Relaxed structures from a DFT study of Cu at the coincidence interface of Rh(111) with bcc Ta(110)

They can include metastable forms and reference structures, such as a clean host or a free molecule. Learned potentials proposed many of the starting structures, and made any amorphous part.

A periodic cell (CuRh83Ta40), relaxed in r2SCAN with the first 22 atoms held:
124
Lattice="-4.0309 6.9817 0 -6.7181 -6.9817 0 -1.6862 0.5122 24.852" pbc="T T T"
Ta -6.962 -2.056 20.617
Ta -7.423 0.761 20.642
Ta -2.049 0.761 20.642
Ta -5.618 4.926 20.617
Ta -9.33 -3.496 20.652
Ta -9.821 -0.754 20.651
Ta -4.446 -0.754 20.651
Ta -10.343 2.073 20.652
Ta -4.969 2.073 20.652
Ta -7.986 3.486 20.652
Rh -5.959 -2.443 22.842
Rh -4.616 4.539 22.842
Rh -7.479 -4.71 22.873
Rh -8.701 -2.368 22.888
Rh -7.414 -0.171 22.936
Rh -8.74 2.199 22.877
Rh -3.366 2.199 22.877
Rh -6.136 2.272 22.873
Rh -7.358 4.614 22.888
Rh -6.07 6.811 22.936
Rh -10.134 -0.016 22.974
Rh -4.759 -0.016 22.974
Rh -7.067 -6.052 0.294
Rh -8.381 -3.724 0.295
Rh -5.705 -3.698 0.271
Rh -9.744 -1.395 0.298
Rh -7.088 -1.362 0.313
Rh -4.369 -1.392 0.301
Rh -1.713 -1.363 0.313
Rh -5.724 0.929 0.298
Rh -8.425 0.978 0.317
Rh -3.052 0.977 0.318
Rh -7.038 3.258 0.296
Rh -4.362 3.283 0.271
Rh -7.057 -4.484 2.48
Rh -8.408 -2.161 2.484
Rh -5.722 -2.158 2.484
Rh -3.034 -2.16 2.485
Rh -9.756 0.169 2.483
Rh -7.074 0.172 2.493
Rh -4.377 0.171 2.5
Rh -1.693 0.175 2.486
Rh -8.405 2.509 2.484
Rh -5.714 2.497 2.479
Rh -3.03 2.51 2.482
Rh -4.379 4.824 2.488
Rh -5.721 -5.26 4.673
Rh -7.067 -2.937 4.678
Rh -4.377 -2.936 4.68
Rh -8.407 -0.606 4.676
Rh -5.722 -0.609 4.676
Rh -3.031 -0.607 4.678
Rh -7.063 1.724 4.675
Rh -4.377 1.725 4.672
Rh -1.688 1.723 4.675
Rh -5.72 4.047 4.677
Rh -3.034 4.046 4.679
Rh -4.377 6.373 4.676
Rh -7.068 -6.04 6.868
Rh -8.424 -3.709 6.878
Rh -5.725 -3.721 6.868
Rh -9.754 -1.383 6.868
Rh -7.063 -1.389 6.862
Rh -4.373 -1.378 6.865
Rh -8.407 0.942 6.866
Rh -5.718 0.947 6.864
Rh -3.035 0.944 6.866
Rh -7.066 3.273 6.872
Rh -4.382 3.27 6.872
Rh -5.714 5.59 6.866
Rh -5.701 -2.192 9.034
Rh -1.668 0.144 9.031
Rh -9.763 0.173 9.046
Rh -7.043 0.152 9.034
Rh -4.386 0.182 9.048
Cu -4.354 4.777 9.037
Rh -7.092 -4.47 9.057
Rh -3.039 -2.156 9.053
Rh -8.399 -2.142 9.058
Rh -8.426 2.478 9.083
Rh -5.746 2.517 9.051
Rh -3.044 2.48 9.082
Rh -5.68 -0.686 11.234
Rh -8.405 -0.544 11.249
Rh -3.019 -0.543 11.242
Rh -4.338 6.249 11.221
Rh -9.656 -2.986 11.35
Rh -4.29 -2.988 11.345
Rh -7.052 -2.91 11.32
Rh -9.851 1.724 11.341
Rh -7.103 1.657 11.316
Rh -4.472 1.734 11.339
Rh -1.716 1.656 11.312
Rh -5.704 4.069 11.311
Ta -7.818 -4.138 13.542
Ta -11.334 0.101 13.524
Ta -5.964 0.099 13.548
Ta -6.468 2.846 13.538
Ta -4.105 4.253 13.549
Ta -5.449 -2.729 13.555
Ta -8.363 -1.415 13.56
Ta -2.984 -1.417 13.553
Ta -8.827 1.4 13.573
Ta -3.455 1.393 13.57
Ta -6.332 -4.861 15.933
Ta -9.316 -3.457 15.921
Ta -6.891 -2.074 15.922
Ta -9.847 -0.666 15.907
Ta -4.469 -0.669 15.911
Ta -7.412 0.726 15.926
Ta -2.037 0.727 15.924
Ta -4.987 2.121 15.933
Ta -7.971 3.524 15.922
Ta -5.546 4.912 15.916
Ta -7.815 -4.18 18.278
Ta -5.427 -2.775 18.259
Ta -8.376 -1.379 18.27
Ta -3.002 -1.379 18.269
Ta -11.316 0.015 18.283
Ta -5.941 0.015 18.284
Ta -8.898 1.419 18.277
Ta -3.523 1.42 18.276
Ta -6.472 2.802 18.279
Ta -4.084 4.207 18.256

A periodic cell (CuRh83Ta40), relaxed in r2SCAN with the first 22 atoms held:
124
Lattice="-4.0309 6.9817 0 -6.7181 -6.9817 0 -1.6862 0.5122 24.852" pbc="T T T"
Ta -6.962 -2.056 20.617
Ta -7.423 0.761 20.642
Ta -2.049 0.761 20.642
Ta -5.618 4.926 20.617
Ta -9.33 -3.496 20.652
Ta -9.821 -0.754 20.651
Ta -4.446 -0.754 20.651
Ta -10.343 2.073 20.652
Ta -4.969 2.073 20.652
Ta -7.986 3.486 20.652
Rh -5.959 -2.443 22.842
Rh -4.616 4.539 22.842
Rh -7.479 -4.71 22.873
Rh -8.701 -2.368 22.888
Rh -7.414 -0.171 22.936
Rh -8.74 2.199 22.877
Rh -3.366 2.199 22.877
Rh -6.136 2.272 22.873
Rh -7.358 4.614 22.888
Rh -6.07 6.811 22.936
Rh -10.134 -0.016 22.974
Rh -4.759 -0.016 22.974
Rh -7.061 -6.045 0.297
Rh -8.374 -3.718 0.299
Rh -5.699 -3.693 0.272
Rh -9.738 -1.389 0.3
Rh -7.081 -1.357 0.314
Rh -4.363 -1.389 0.298
Rh -1.706 -1.357 0.314
Rh -5.717 0.935 0.295
Rh -8.418 0.984 0.316
Rh -3.043 0.985 0.316
Rh -7.03 3.264 0.295
Rh -4.354 3.29 0.271
Rh -7.042 -4.472 2.494
Rh -8.397 -2.152 2.486
Rh -5.71 -2.147 2.484
Rh -3.022 -2.15 2.487
Rh -9.744 0.179 2.485
Rh -7.058 0.185 2.489
Rh -4.37 0.178 2.483
Rh -1.683 0.185 2.486
Rh -8.392 2.518 2.482
Rh -5.703 2.508 2.479
Rh -3.023 2.515 2.49
Rh -4.367 4.835 2.487
Rh -5.702 -5.248 4.675
Rh -7.049 -2.922 4.678
Rh -4.361 -2.922 4.681
Rh -8.39 -0.594 4.676
Rh -5.706 -0.594 4.676
Rh -3.018 -0.594 4.677
Rh -7.047 1.734 4.674
Rh -4.361 1.737 4.671
Rh -1.673 1.734 4.673
Rh -5.707 4.058 4.678
Rh -3.018 4.061 4.68
Rh -4.361 6.388 4.678
Rh -7.043 -6.015 6.864
Rh -8.394 -3.694 6.872
Rh -5.707 -3.704 6.869
Rh -9.721 -1.363 6.869
Rh -7.04 -1.366 6.868
Rh -4.36 -1.365 6.871
Rh -8.383 0.957 6.87
Rh -5.702 0.96 6.864
Rh -3.015 0.962 6.863
Rh -7.054 3.28 6.876
Rh -4.36 3.276 6.869
Rh -5.697 5.61 6.865
Rh -5.679 -2.173 9.036
Cu -7.016 0.181 9.022
Rh -4.347 0.206 9.049
Rh -1.641 0.168 9.038
Rh -4.342 4.808 9.038
Rh -7.07 -4.447 9.05
Rh -8.381 -2.107 9.057
Rh -3.011 -2.123 9.062
Rh -9.745 0.193 9.05
Rh -8.408 2.51 9.073
Rh -5.729 2.525 9.052
Rh -3.026 2.511 9.078
Rh -5.649 -0.65 11.202
Rh -8.327 -0.507 11.249
Rh -4.287 6.315 11.239
Rh -9.648 -2.955 11.339
Rh -4.268 -2.954 11.34
Rh -7.041 -2.873 11.322
Rh -2.982 -0.517 11.269
Rh -7.07 1.674 11.286
Rh -1.707 1.688 11.306
Rh -9.817 1.763 11.336
Rh -4.453 1.762 11.349
Rh -5.7 4.107 11.325
Ta -7.839 -4.163 13.543
Ta -5.476 -2.76 13.546
Ta -8.418 -1.442 13.544
Ta -11.38 0.069 13.547
Ta -6.013 0.058 13.53
Ta -6.502 2.803 13.535
Ta -4.139 4.214 13.548
Ta -3.022 -1.452 13.558
Ta -8.865 1.371 13.576
Ta -3.483 1.366 13.579
Ta -6.355 -4.882 15.937
Ta -9.341 -3.478 15.917
Ta -6.915 -2.096 15.915
Ta -9.873 -0.69 15.914
Ta -4.5 -0.691 15.907
Ta -7.434 0.701 15.919
Ta -2.061 0.703 15.928
Ta -5.011 2.099 15.933
Ta -7.996 3.502 15.915
Ta -5.57 4.885 15.92
Ta -7.827 -4.189 18.278
Ta -5.439 -2.786 18.256
Ta -8.388 -1.391 18.269
Ta -3.015 -1.392 18.269
Ta -11.327 0.004 18.286
Ta -5.953 0.003 18.282
Ta -8.908 1.409 18.277
Ta -3.535 1.408 18.277
Ta -6.483 2.791 18.277
Ta -4.095 4.196 18.257

A periodic cell (CuRh83Ta40), relaxed in r2SCAN with the first 22 atoms held:
124
Lattice="-4.0309 6.9817 0 -6.7181 -6.9817 0 -1.6862 0.5122 24.852" pbc="T T T"
Ta -6.962 -2.056 20.617
Ta -7.423 0.761 20.642
Ta -2.049 0.761 20.642
Ta -5.618 4.926 20.617
Ta -9.33 -3.496 20.652
Ta -9.821 -0.754 20.651
Ta -4.446 -0.754 20.651
Ta -10.343 2.073 20.652
Ta -4.969 2.073 20.652
Ta -7.986 3.486 20.652
Rh -5.959 -2.443 22.842
Rh -4.616 4.539 22.842
Rh -7.479 -4.71 22.873
Rh -8.701 -2.368 22.888
Rh -7.414 -0.171 22.936
Rh -8.74 2.199 22.877
Rh -3.366 2.199 22.877
Rh -6.136 2.272 22.873
Rh -7.358 4.614 22.888
Rh -6.07 6.811 22.936
Rh -10.134 -0.016 22.974
Rh -4.759 -0.016 22.974
Rh -7.065 -6.045 0.296
Rh -8.378 -3.717 0.296
Rh -5.702 -3.691 0.269
Rh -9.741 -1.387 0.299
Rh -7.085 -1.355 0.313
Rh -4.366 -1.386 0.299
Rh -1.71 -1.354 0.314
Rh -5.72 0.936 0.296
Rh -8.422 0.986 0.314
Rh -3.047 0.985 0.319
Rh -7.034 3.265 0.296
Rh -4.358 3.291 0.271
Rh -7.052 -4.469 2.478
Rh -8.403 -2.147 2.489
Rh -5.718 -2.146 2.483
Rh -3.028 -2.147 2.486
Rh -9.749 0.182 2.483
Rh -7.066 0.188 2.485
Rh -4.38 0.18 2.49
Rh -1.687 0.19 2.5
Rh -8.4 2.522 2.483
Rh -5.709 2.512 2.48
Rh -3.026 2.52 2.483
Rh -4.375 4.837 2.485
Rh -5.714 -5.242 4.672
Rh -7.06 -2.919 4.677
Rh -4.372 -2.919 4.68
Rh -8.402 -0.591 4.676
Rh -5.715 -0.589 4.673
Rh -3.028 -0.59 4.676
Rh -7.057 1.738 4.674
Rh -4.371 1.741 4.672
Rh -1.683 1.743 4.676
Rh -5.716 4.062 4.679
Rh -3.027 4.064 4.679
Rh -4.37 6.392 4.675
Rh -7.06 -6.014 6.864
Rh -8.409 -3.682 6.875
Rh -5.722 -3.698 6.872
Rh -9.736 -1.366 6.868
Rh -7.056 -1.369 6.863
Rh -4.369 -1.36 6.862
Rh -8.402 0.96 6.871
Rh -5.714 0.966 6.865
Rh -3.022 0.965 6.867
Rh -7.064 3.291 6.871
Rh -4.368 3.285 6.868
Rh -5.705 5.619 6.862
Rh -5.688 -2.16 9.033
Rh -9.75 0.211 9.047
Rh -7.039 0.166 9.036
Rh -1.656 0.177 9.034
Rh -4.358 4.807 9.035
Rh -7.083 -4.444 9.052
Cu -8.394 -2.115 9.056
Rh -3.021 -2.117 9.052
Rh -4.375 0.21 9.05
Rh -8.417 2.51 9.083
Rh -5.742 2.527 9.057
Rh -3.041 2.518 9.078
Rh -5.672 -0.645 11.217
Rh -4.323 6.339 11.208
Rh -9.665 -2.908 11.308
Rh -4.297 -2.934 11.319
Rh -7.078 -2.846 11.329
Rh -8.396 -0.498 11.271
Rh -3.014 -0.493 11.264
Rh -7.112 1.705 11.305
Rh -1.736 1.715 11.3
Rh -5.722 4.12 11.331
Rh -9.848 1.792 11.366
Rh -4.474 1.784 11.369
Ta -7.813 -4.192 13.545
Ta -5.466 -2.77 13.541
Ta -11.36 0.051 13.541
Ta -5.984 0.058 13.547
Ta -6.475 2.799 13.543
Ta -4.113 4.207 13.534
Ta -8.374 -1.464 13.553
Ta -3.006 -1.461 13.552
Ta -8.844 1.355 13.58
Ta -3.468 1.357 13.585
Ta -6.341 -4.892 15.939
Ta -9.328 -3.49 15.912
Ta -6.902 -2.105 15.918
Ta -9.86 -0.703 15.907
Ta -4.485 -0.699 15.911
Ta -7.423 0.695 15.926
Ta -2.047 0.693 15.927
Ta -4.999 2.092 15.941
Ta -7.986 3.494 15.913
Ta -5.561 4.875 15.92
Ta -7.822 -4.193 18.278
Ta -5.434 -2.791 18.256
Ta -8.384 -1.395 18.268
Ta -3.009 -1.395 18.269
Ta -11.321 -0.002 18.284
Ta -5.947 -0.001 18.285
Ta -8.904 1.404 18.278
Ta -3.529 1.405 18.278
Ta -6.478 2.787 18.278
Ta -4.09 4.191 18.256

A periodic cell (CuRh83Ta40), relaxed in r2SCAN with the first 22 atoms held:
124
Lattice="-4.0309 6.9817 0 -6.7181 -6.9817 0 -1.6862 0.5122 24.852" pbc="T T T"
Ta -6.962 -2.056 20.617
Ta -7.423 0.761 20.642
Ta -2.049 0.761 20.642
Ta -5.618 4.926 20.617
Ta -9.33 -3.496 20.652
Ta -9.821 -0.754 20.651
Ta -4.446 -0.754 20.651
Ta -10.343 2.073 20.652
Ta -4.969 2.073 20.652
Ta -7.986 3.486 20.652
Rh -5.959 -2.443 22.842
Rh -4.616 4.539 22.842
Rh -7.479 -4.71 22.873
Rh -8.701 -2.368 22.888
Rh -7.414 -0.171 22.936
Rh -8.74 2.199 22.877
Rh -3.366 2.199 22.877
Rh -6.136 2.272 22.873
Rh -7.358 4.614 22.888
Rh -6.07 6.811 22.936
Rh -10.134 -0.016 22.974
Rh -4.759 -0.016 22.974
Rh -7.066 -6.047 0.295
Rh -8.38 -3.718 0.295
Rh -5.704 -3.692 0.27
Rh -9.743 -1.388 0.3
Rh -7.086 -1.357 0.311
Rh -4.367 -1.388 0.3
Rh -1.711 -1.358 0.317
Rh -5.722 0.935 0.295
Rh -8.424 0.984 0.314
Rh -3.05 0.984 0.315
Rh -7.036 3.265 0.296
Rh -4.36 3.29 0.272
Rh -7.055 -4.473 2.481
Rh -3.036 -2.152 2.493
Rh -8.404 -2.15 2.484
Rh -5.722 -2.147 2.484
Rh -9.753 0.18 2.483
Rh -7.068 0.185 2.486
Rh -4.379 0.18 2.485
Rh -1.694 0.184 2.486
Rh -8.402 2.518 2.48
Rh -5.711 2.509 2.48
Rh -3.029 2.519 2.481
Rh -4.374 4.837 2.5
Rh -5.717 -5.245 4.668
Rh -7.064 -2.924 4.679
Rh -4.375 -2.923 4.679
Rh -8.404 -0.594 4.675
Rh -5.719 -0.595 4.676
Rh -3.03 -0.591 4.676
Rh -7.06 1.736 4.673
Rh -4.373 1.736 4.672
Rh -1.685 1.737 4.672
Rh -5.72 4.058 4.679
Rh -3.031 4.06 4.677
Rh -4.374 6.392 4.678
Rh -7.061 -6.01 6.864
Rh -8.405 -3.701 6.878
Rh -5.724 -3.707 6.864
Rh -9.746 -1.368 6.867
Rh -7.058 -1.379 6.869
Rh -4.368 -1.366 6.864
Rh -8.408 0.963 6.866
Rh -5.717 0.964 6.864
Rh -3.022 0.966 6.866
Rh -7.072 3.289 6.869
Rh -4.373 3.281 6.867
Rh -5.709 5.609 6.865
Rh -5.708 -2.183 9.034
Rh -9.758 0.208 9.044
Rh -7.04 0.171 9.038
Rh -4.385 0.196 9.047
Rh -1.664 0.183 9.036
Rh -4.351 4.811 9.034
Cu -7.098 -4.448 9.075
Rh -8.403 -2.115 9.051
Rh -3.025 -2.116 9.053
Rh -8.415 2.512 9.07
Rh -5.745 2.532 9.057
Rh -3.055 2.496 9.08
Rh -5.689 -0.65 11.216
Rh -4.344 6.339 11.21
Rh -9.678 -2.94 11.313
Rh -7.079 -2.866 11.34
Rh -4.314 -2.944 11.315
Rh -8.407 -0.495 11.262
Rh -3.035 -0.504 11.259
Rh -7.12 1.694 11.309
Rh -1.751 1.696 11.326
Rh -5.732 4.114 11.326
Rh -9.878 1.79 11.35
Rh -4.485 1.773 11.368
Ta -7.803 -4.178 13.549
Ta -5.454 -2.754 13.548
Ta -8.367 -1.451 13.55
Ta -11.346 0.062 13.547
Ta -5.975 0.07 13.545
Ta -6.466 2.807 13.544
Ta -4.11 4.222 13.543
Ta -2.994 -1.449 13.551
Ta -8.842 1.374 13.563
Ta -3.457 1.369 13.582
Ta -6.332 -4.884 15.939
Ta -9.321 -3.48 15.917
Ta -6.897 -2.094 15.918
Ta -9.85 -0.691 15.909
Ta -4.476 -0.69 15.91
Ta -7.416 0.704 15.927
Ta -2.04 0.703 15.926
Ta -4.992 2.098 15.94
Ta -7.979 3.501 15.916
Ta -5.553 4.884 15.919
Ta -7.817 -4.189 18.279
Ta -5.43 -2.786 18.257
Ta -8.38 -1.39 18.268
Ta -3.006 -1.39 18.27
Ta -11.317 0.003 18.284
Ta -5.943 0.003 18.285
Ta -8.9 1.409 18.277
Ta -3.526 1.409 18.278
Ta -6.475 2.793 18.278
Ta -4.087 4.195 18.258

A periodic cell (CuRh83Ta40), relaxed in r2SCAN with the first 22 atoms held:
124
Lattice="-4.0309 6.9817 0 -6.7181 -6.9817 0 -1.6862 0.5122 24.852" pbc="T T T"
Ta -6.962 -2.056 20.617
Ta -7.423 0.761 20.642
Ta -2.049 0.761 20.642
Ta -5.618 4.926 20.617
Ta -9.33 -3.496 20.652
Ta -9.821 -0.754 20.651
Ta -4.446 -0.754 20.651
Ta -10.343 2.073 20.652
Ta -4.969 2.073 20.652
Ta -7.986 3.486 20.652
Rh -5.959 -2.443 22.842
Rh -4.616 4.539 22.842
Rh -7.479 -4.71 22.873
Rh -8.701 -2.368 22.888
Rh -7.414 -0.171 22.936
Rh -8.74 2.199 22.877
Rh -3.366 2.199 22.877
Rh -6.136 2.272 22.873
Rh -7.358 4.614 22.888
Rh -6.07 6.811 22.936
Rh -10.134 -0.016 22.974
Rh -4.759 -0.016 22.974
Rh -7.069 -6.046 0.295
Rh -8.382 -3.717 0.297
Rh -5.707 -3.692 0.273
Rh -9.744 -1.389 0.299
Rh -7.089 -1.357 0.313
Rh -4.37 -1.388 0.3
Rh -1.714 -1.357 0.312
Rh -5.725 0.935 0.296
Rh -8.427 0.985 0.318
Rh -3.053 0.984 0.316
Rh -7.039 3.264 0.298
Rh -4.362 3.289 0.27
Rh -7.063 -4.475 2.486
Rh -8.411 -2.149 2.487
Rh -5.726 -2.149 2.485
Rh -3.036 -2.149 2.485
Rh -9.759 0.18 2.484
Rh -7.073 0.186 2.485
Rh -4.384 0.179 2.487
Rh -1.698 0.185 2.485
Rh -8.404 2.52 2.496
Rh -5.714 2.509 2.479
Rh -3.034 2.519 2.483
Rh -4.382 4.835 2.486
Rh -5.726 -5.246 4.671
Rh -7.07 -2.92 4.679
Rh -4.382 -2.92 4.682
Rh -8.412 -0.592 4.676
Rh -5.724 -0.592 4.673
Rh -3.038 -0.592 4.675
Rh -7.066 1.736 4.673
Rh -4.382 1.736 4.674
Rh -1.694 1.737 4.675
Rh -5.725 4.06 4.679
Rh -3.039 4.059 4.681
Rh -4.382 6.389 4.677
Rh -7.073 -6.016 6.863
Rh -8.422 -3.696 6.873
Rh -5.728 -3.706 6.869
Rh -9.752 -1.364 6.866
Rh -7.06 -1.367 6.864
Rh -4.38 -1.358 6.868
Rh -8.41 0.966 6.862
Rh -5.725 0.96 6.865
Rh -3.039 0.958 6.865
Rh -7.079 3.288 6.871
Rh -4.389 3.271 6.876
Rh -5.724 5.613 6.869
Rh -5.712 -2.162 9.031
Rh -3.036 -2.115 9.046
Rh -7.056 0.167 9.033
Cu -4.391 0.223 9.036
Rh -1.66 0.178 9.039
Rh -4.363 4.813 9.042
Rh -7.095 -4.445 9.055
Rh -8.409 -2.125 9.056
Rh -9.764 0.206 9.053
Rh -8.427 2.511 9.076
Rh -5.757 2.543 9.054
Rh -3.06 2.502 9.083
Rh -5.68 -0.628 11.193
Rh -3.075 -0.49 11.239
Rh -4.355 6.331 11.23
Rh -7.079 -2.862 11.33
Rh -4.315 -2.93 11.305
Rh -8.413 -0.501 11.271
Rh -7.119 1.697 11.306
Rh -1.757 1.692 11.315
Rh -2.97 4.049 11.321
Rh -5.737 4.121 11.328
Rh -9.865 1.776 11.364
Rh -4.49 1.773 11.365
Ta -7.805 -4.167 13.543
Ta -5.444 -2.752 13.543
Ta -2.978 -1.44 13.531
Ta -5.971 0.063 13.534
Ta -6.462 2.806 13.542
Ta -4.112 4.232 13.549
Ta -8.37 -1.445 13.557
Ta -11.34 0.077 13.554
Ta -8.835 1.378 13.582
Ta -3.464 1.379 13.581
Ta -6.333 -4.879 15.941
Ta -9.318 -3.474 15.918
Ta -6.89 -2.094 15.917
Ta -9.848 -0.687 15.915
Ta -4.471 -0.688 15.901
Ta -7.41 0.706 15.922
Ta -2.041 0.71 15.926
Ta -4.989 2.105 15.937
Ta -7.974 3.504 15.913
Ta -5.553 4.893 15.916
Ta -7.816 -4.186 18.28
Ta -5.428 -2.784 18.256
Ta -8.378 -1.388 18.269
Ta -3.004 -1.388 18.267
Ta -11.317 0.006 18.286
Ta -5.941 0.006 18.282
Ta -8.898 1.411 18.279
Ta -3.525 1.411 18.277
Ta -6.473 2.795 18.277
Ta -4.085 4.199 18.257

A periodic cell (CuRh83Ta40), relaxed in r2SCAN with the first 22 atoms held:
124
Lattice="-4.0309 6.9817 0 -6.7181 -6.9817 0 -1.6862 0.5122 24.852" pbc="T T T"
Ta -6.962 -2.056 20.617
Ta -7.423 0.761 20.642
Ta -2.049 0.761 20.642
Ta -5.618 4.926 20.617
Ta -9.33 -3.496 20.652
Ta -9.821 -0.754 20.651
Ta -4.446 -0.754 20.651
Ta -10.343 2.073 20.652
Ta -4.969 2.073 20.652
Ta -7.986 3.486 20.652
Rh -5.959 -2.443 22.842
Rh -4.616 4.539 22.842
Rh -7.479 -4.71 22.873
Rh -8.701 -2.368 22.888
Rh -7.414 -0.171 22.936
Rh -8.74 2.199 22.877
Rh -3.366 2.199 22.877
Rh -6.136 2.272 22.873
Rh -7.358 4.614 22.888
Rh -6.07 6.811 22.936
Rh -10.134 -0.016 22.974
Rh -4.759 -0.016 22.974
Rh -7.068 -6.049 0.294
Rh -8.382 -3.721 0.295
Rh -5.705 -3.693 0.271
Rh -9.743 -1.391 0.298
Rh -7.087 -1.36 0.313
Rh -4.369 -1.39 0.301
Rh -1.714 -1.36 0.314
Rh -5.724 0.933 0.295
Rh -8.425 0.982 0.316
Rh -3.051 0.981 0.316
Rh -7.037 3.262 0.297
Rh -4.361 3.287 0.271
Rh -7.057 -4.479 2.477
Rh -8.409 -2.154 2.485
Rh -5.726 -2.154 2.491
Rh -3.03 -2.152 2.499
Rh -9.756 0.175 2.485
Rh -7.07 0.182 2.487
Rh -4.381 0.173 2.485
Rh -1.695 0.181 2.484
Rh -8.404 2.514 2.482
Rh -5.714 2.504 2.479
Rh -3.031 2.514 2.484
Rh -4.378 4.83 2.484
Rh -5.722 -5.252 4.671
Rh -7.066 -2.928 4.676
Rh -4.378 -2.93 4.679
Rh -8.409 -0.601 4.676
Rh -5.721 -0.597 4.677
Rh -3.033 -0.597 4.677
Rh -7.063 1.73 4.674
Rh -4.376 1.73 4.671
Rh -1.689 1.73 4.672
Rh -5.72 4.052 4.68
Rh -3.034 4.052 4.678
Rh -4.377 6.382 4.675
Rh -7.072 -6.025 6.867
Rh -8.419 -3.703 6.867
Rh -5.727 -3.71 6.863
Rh -9.751 -1.379 6.872
Rh -7.059 -1.379 6.864
Rh -4.37 -1.372 6.867
Rh -8.409 0.955 6.863
Rh -5.716 0.961 6.867
Rh -3.034 0.962 6.867
Rh -7.071 3.284 6.87
Rh -4.374 3.265 6.872
Rh -5.718 5.6 6.864
Rh -7.088 -4.454 9.048
Rh -5.704 -2.177 9.032
Rh -7.048 0.156 9.038
Rh -4.389 0.203 9.049
Rh -1.666 0.155 9.034
Rh -4.356 4.795 9.032
Rh -8.409 -2.14 9.052
Rh -3.028 -2.13 9.054
Rh -9.765 0.192 9.054
Rh -8.428 2.497 9.078
Rh -5.759 2.513 9.055
Cu -3.05 2.485 9.092
Rh -5.695 -0.671 11.222
Rh -4.343 6.307 11.226
Rh -4.305 -2.961 11.325
Rh -7.082 -2.894 11.318
Rh -8.413 -0.522 11.256
Rh -3.036 -0.511 11.252
Rh -7.12 1.674 11.316
Rh -1.746 1.683 11.312
Rh -2.968 3.998 11.332
Rh -5.726 4.09 11.313
Rh -9.863 1.744 11.357
Rh -4.492 1.746 11.369
Ta -7.805 -4.159 13.549
Ta -5.454 -2.741 13.545
Ta -2.996 -1.432 13.55
Ta -11.35 0.089 13.545
Ta -5.971 0.086 13.544
Ta -6.468 2.829 13.543
Ta -4.111 4.246 13.549
Ta -8.369 -1.439 13.552
Ta -8.834 1.385 13.579
Ta -3.457 1.39 13.581
Ta -6.333 -4.871 15.939
Ta -9.32 -3.468 15.921
Ta -6.896 -2.083 15.918
Ta -9.851 -0.679 15.91
Ta -4.476 -0.678 15.907
Ta -7.415 0.715 15.926
Ta -2.041 0.716 15.926
Ta -4.992 2.112 15.935
Ta -7.976 3.513 15.918
Ta -5.554 4.898 15.918
Ta -7.818 -4.184 18.279
Ta -5.43 -2.781 18.257
Ta -8.379 -1.385 18.269
Ta -3.005 -1.384 18.268
Ta -11.317 0.009 18.285
Ta -5.944 0.009 18.283
Ta -8.9 1.414 18.277
Ta -3.526 1.415 18.278
Ta -6.474 2.799 18.278
Ta -4.087 4.202 18.258
